Relaxed structures from a DFT study of NiO2 (R-3m)

They can include metastable forms and reference structures, such as a clean host or a free molecule. Learned potentials proposed many of the starting structures, and made any amorphous part.

A crystal (NiO2), relaxed in rev-vdW-DF2:
3
Lattice="-1.4031 2.4303 0 1.4031 2.4303 0 1.4031 -0.8101 -4.7977" pbc="T T T"
O 1.403 0.81 -3.854
O 0 3.24 -0.944
Ni 0 0 0
